Relaxed crystal structures

FeSiSe (Pmn21), relaxed in r2SCAN:
{"group": "Pmn2_1", "cell": {"a": 2.852, "b": 5.213, "c": 5.877}, "sites": [["Fe", "2a", 0, 0.7473, 0], ["Si", "2a", 0, 0.9375, 0.3487], ["Se", "2a", 0, 0.5745, 0.622]]}

FeZrSe (F-43m), relaxed in r2SCAN:
{"group": "F-43m", "cell": {"a": 5.804}, "sites": [["Zr", "4a", 0, 0, 0], ["Fe", "4c", 0.25, 0.25, 0.25], ["Se", "4b", 0.5, 0.5, 0.5]]}

Fe3V3AsSe3 (R3m), relaxed in r2SCAN:
{"group": "R3m", "cell": {"a": 7.829, "c": 9.606}, "sites": [["As", "3a", 0, 0, 0], ["Se", "9b", 0.1584, 0.3168, 0.3332], ["V", "9b", 0.8385, 0.677, 0.1704], ["Fe", "9b", 0.8307, 0.6614, 0.9199]]}
